Relaxed structures: Pnma YF3(010) on Imma Zn2SnO4(100) [spinel (110)]

2 cells of YF3(010) on 1 of Zn2SnO4(100), with [100] along [010]; the film is strained by −0.2% and −2.1% in the plane and +1.1% along its normal. The learned potential PET-MAD placed the film on the substrate, for up to three pairs of terminations. DFT then relaxed up to 6 Å on each side of the interface, with the rest of the substrate held and the rest of the film rigid, and the same atoms of each slab alone.

The strained slab of Pnma YF3(010) alone (72 F and 24 Y atoms), relaxed in r2SCAN+rVV10:
96
Lattice="6.236 0 0 0 8.6596 0 0 0 33.6" pbc="T T F"
F 6.028 1.218 6.879
F 2.909 2.204 6.88
F 6.027 5.547 6.879
F 2.909 6.533 6.879
F 3.773 0.184 8.106
F 0.655 3.236 8.106
F 3.773 4.514 8.105
F 0.655 7.566 8.106
Y 1.578 0.961 8.152
Y 4.696 2.46 8.152
Y 1.578 5.29 8.152
Y 4.696 6.79 8.152
F 5.985 1.184 9.478
F 2.868 2.238 9.478
F 5.986 5.513 9.478
F 2.868 6.567 9.478
F 1.82 0.095 10.309
F 4.938 3.326 10.309
F 1.82 4.425 10.309
F 4.938 7.655 10.31
Y 6.212 0.36 11.619
F 4.034 1.003 11.625
F 0.916 2.418 11.624
Y 3.094 3.062 11.619
Y 6.212 4.69 11.619
F 4.034 5.333 11.625
F 0.916 6.748 11.624
Y 3.094 7.391 11.619
F 1.831 0.116 12.905
F 4.952 3.308 12.909
F 1.831 4.445 12.905
F 4.952 7.638 12.909
F 5.987 1.137 13.785
F 2.865 2.277 13.782
F 5.987 5.467 13.785
F 2.865 6.607 13.782
F 3.788 0.258 15.071
Y 1.612 0.878 15.072
Y 4.726 2.53 15.072
F 0.669 3.158 15.071
F 3.788 4.588 15.071
Y 1.612 5.208 15.072
Y 4.726 6.859 15.072
F 0.669 7.488 15.071
F 5.986 1.14 16.362
F 2.865 2.277 16.362
F 5.986 5.47 16.362
F 2.865 6.607 16.362
F 1.831 0.117 17.238
F 4.953 3.307 17.237
F 1.831 4.447 17.238
F 4.953 7.637 17.237
Y 6.205 0.379 18.527
F 4.029 0.996 18.528
F 0.914 2.427 18.528
Y 3.091 3.056 18.527
Y 6.205 4.708 18.527
F 4.029 5.326 18.528
F 0.914 6.757 18.528
Y 3.091 7.386 18.527
F 1.831 0.116 19.815
F 4.952 3.308 19.819
F 1.831 4.445 19.815
F 4.952 7.638 19.819
F 5.987 1.137 20.695
F 2.865 2.277 20.692
F 5.987 5.467 20.695
F 2.865 6.607 20.692
F 3.787 0.256 21.981
Y 1.607 0.887 21.99
Y 4.725 2.53 21.99
F 0.67 3.16 21.977
F 3.787 4.586 21.981
Y 1.607 5.216 21.99
Y 4.725 6.859 21.99
F 0.67 7.49 21.977
F 5.997 1.154 23.294
F 2.88 2.26 23.293
F 5.997 5.484 23.294
F 2.88 6.59 23.293
F 1.832 0.075 24.137
F 4.949 3.347 24.136
F 1.832 4.405 24.137
F 4.949 7.677 24.136
Y 6.232 0.303 25.464
F 4.041 1.068 25.506
F 0.923 2.353 25.512
Y 3.114 3.119 25.463
Y 6.232 4.633 25.464
F 4.041 5.397 25.506
F 0.923 6.683 25.512
Y 3.114 7.449 25.463
F 1.781 0.042 26.746
F 4.904 3.372 26.742
F 1.781 4.372 26.746
F 4.904 7.702 26.742

The interface (72 F, 64 O, 16 Sn, 24 Y and 32 Zn atoms), relaxed in r2SCAN+rVV10:
208
Lattice="6.236 0 0 0 8.6596 0 0 0 60.48" pbc="T T F"
O 6.038 6.796 7.383
O 0.669 1.798 7.576
Sn 0.138 8.655 8.016
Zn 0.736 5.498 8.172
O 4.754 8.602 9.175
Zn 1.648 1.905 9.258
O 1.516 4.312 9.3
O 1.656 8.512 9.278
O 4.718 4.628 9.367
Zn 4.628 6.718 9.467
O 3.034 2.311 10.61
Zn 4.685 1.179 10.677
O 0.119 2.265 10.73
Sn 3.134 4.346 10.663
Sn 6.201 4.283 10.781
O 6.176 6.345 10.812
O 3.19 6.373 10.813
Zn 1.556 7.447 10.84
O 1.583 4.298 12.112
Zn 1.571 2.182 12.244
O 4.642 4.304 12.155
Zn 4.68 6.451 12.291
O 4.673 8.648 12.346
O 1.563 0.047 12.377
Sn 0 0 13.745
Sn 3.118 0 13.745
O 0.106 2.038 13.745
O 3.013 2.038 13.745
Zn 4.677 3.108 13.745
Zn 1.559 5.552 13.745
O 3.224 6.622 13.745
O 6.13 6.622 13.745
O 1.559 0.006 15.144
O 4.677 8.654 15.144
Zn 1.559 2.165 15.241
Zn 4.677 6.495 15.241
O 1.559 4.324 15.338
O 4.677 4.335 15.338
Zn 4.677 1.222 16.737
O 0.106 2.292 16.737
O 3.013 2.292 16.737
Sn 0 4.33 16.737
Sn 3.118 4.33 16.737
O 3.224 6.368 16.737
O 6.13 6.368 16.737
Zn 1.559 7.438 16.737
O 1.559 4.324 18.136
O 4.677 4.335 18.136
Zn 1.559 2.165 18.233
Zn 4.677 6.495 18.233
O 1.559 0.006 18.33
O 4.677 8.654 18.33
Sn 0 0 19.729
Sn 3.118 0 19.729
O 0.106 2.038 19.729
O 3.013 2.038 19.729
Zn 4.677 3.108 19.729
Zn 1.559 5.552 19.729
O 3.224 6.622 19.729
O 6.13 6.622 19.729
O 1.559 0.006 21.128
O 4.677 8.654 21.128
Zn 1.559 2.165 21.225
Zn 4.677 6.495 21.225
O 1.559 4.324 21.322
O 4.677 4.335 21.322
Zn 4.677 1.222 22.721
O 0.106 2.292 22.721
O 3.013 2.292 22.721
Sn 0 4.33 22.721
Sn 3.118 4.33 22.721
O 3.224 6.368 22.721
O 6.13 6.368 22.721
Zn 1.559 7.438 22.721
O 1.559 4.324 24.12
O 4.677 4.335 24.12
Zn 1.559 2.165 24.217
Zn 4.677 6.495 24.217
O 1.559 0.006 24.314
O 4.677 8.654 24.314
Sn 0 0 25.713
Sn 3.118 0 25.713
O 0.106 2.038 25.713
O 3.013 2.038 25.713
Zn 4.677 3.108 25.713
Zn 1.559 5.552 25.713
O 3.224 6.622 25.713
O 6.13 6.622 25.713
O 1.556 0.021 27.114
O 4.678 8.61 27.08
Zn 1.566 2.209 27.162
Zn 4.669 6.486 27.231
O 1.543 4.345 27.3
O 4.677 4.374 27.343
Zn 4.671 1.174 28.644
O 0.045 2.286 28.635
O 3.066 2.31 28.665
Sn 0.011 4.323 28.743
Sn 3.077 4.365 28.724
O 3.207 6.388 28.765
O 6.16 6.357 28.833
Zn 1.552 7.511 28.792
Zn 1.497 1.991 29.969
O 1.548 4.029 30.086
O 4.664 4.405 30.127
O 4.754 0.031 30.17
Zn 4.766 6.663 30.233
O 1.628 0.123 30.311
Zn 4.228 3.197 31.426
Sn 3.242 8.648 31.436
O 3.722 6.796 31.925
O 3.311 1.818 32.191
F 5.582 3.051 32.94
F 2.471 4.037 33.242
F 2.212 8.319 33.238
F 5.84 6.955 33.329
F 4.658 0.422 34.221
Y 3.759 6.757 34.241
F 1.425 1.87 34.4
Y 3.643 2.474 34.417
Y 0.621 4.14 34.475
F 4.657 4.759 34.46
F 1.609 6.15 34.564
Y 0.567 8.388 34.633
F 5.539 2.693 35.661
F 2.509 8.197 35.747
F 2.41 3.786 35.796
F 5.448 7.101 35.808
F 3.496 1.666 36.607
F 0.319 4.881 36.621
F 3.452 5.984 36.635
F 0.353 0.569 36.676
Y 2.225 0.3 37.936
Y 5.318 1.967 37.934
F 1.258 2.586 37.926
F 4.372 3.995 37.937
Y 2.192 4.653 37.921
Y 5.285 6.272 37.926
F 1.24 6.922 37.9
F 4.388 8.346 37.967
F 0.336 0.571 39.218
F 3.457 1.709 39.214
F 0.336 4.901 39.218
F 3.457 6.039 39.214
F 5.537 2.73 40.094
F 2.422 3.87 40.091
F 5.537 7.06 40.094
F 2.422 8.2 40.091
F 4.619 0.422 41.38
F 1.5 1.851 41.38
Y 3.676 2.471 41.382
Y 0.562 4.123 41.382
F 4.619 4.752 41.38
F 1.5 6.181 41.38
Y 3.676 6.801 41.382
Y 0.562 8.453 41.382
F 5.538 2.733 42.671
F 2.422 3.87 42.671
F 5.538 7.063 42.671
F 2.422 8.2 42.671
F 0.334 0.57 43.547
F 3.457 1.71 43.548
F 0.334 4.9 43.547
F 3.457 6.04 43.548
Y 2.196 0.319 44.836
Y 5.318 1.972 44.836
F 1.258 2.589 44.838
F 4.374 4.02 44.837
Y 2.196 4.649 44.836
Y 5.318 6.302 44.836
F 1.258 6.919 44.838
F 4.374 8.35 44.837
F 0.336 0.571 46.128
F 3.457 1.709 46.124
F 0.336 4.901 46.128
F 3.457 6.039 46.124
F 5.537 2.73 47.004
F 2.422 3.87 47.001
F 5.537 7.06 47.004
F 2.422 8.2 47.001
F 4.618 0.423 48.286
F 1.501 1.849 48.291
Y 3.68 2.48 48.299
Y 0.562 4.123 48.3
F 4.618 4.753 48.286
F 1.501 6.179 48.291
Y 3.68 6.81 48.299
Y 0.562 8.453 48.3
F 5.526 2.748 49.603
F 2.407 3.853 49.602
F 5.526 7.077 49.603
F 2.407 8.183 49.602
F 0.339 0.611 50.445
F 3.456 1.668 50.446
F 0.339 4.94 50.445
F 3.456 5.998 50.446
Y 2.174 0.382 51.772
Y 5.292 1.896 51.773
F 1.247 2.661 51.815
F 4.364 3.946 51.821
Y 2.174 4.712 51.772
Y 5.292 6.226 51.773
F 1.247 6.991 51.815
F 4.364 8.276 51.821
F 0.384 0.635 53.052
F 3.506 1.635 53.055
F 0.384 4.965 53.052
F 3.506 5.965 53.055
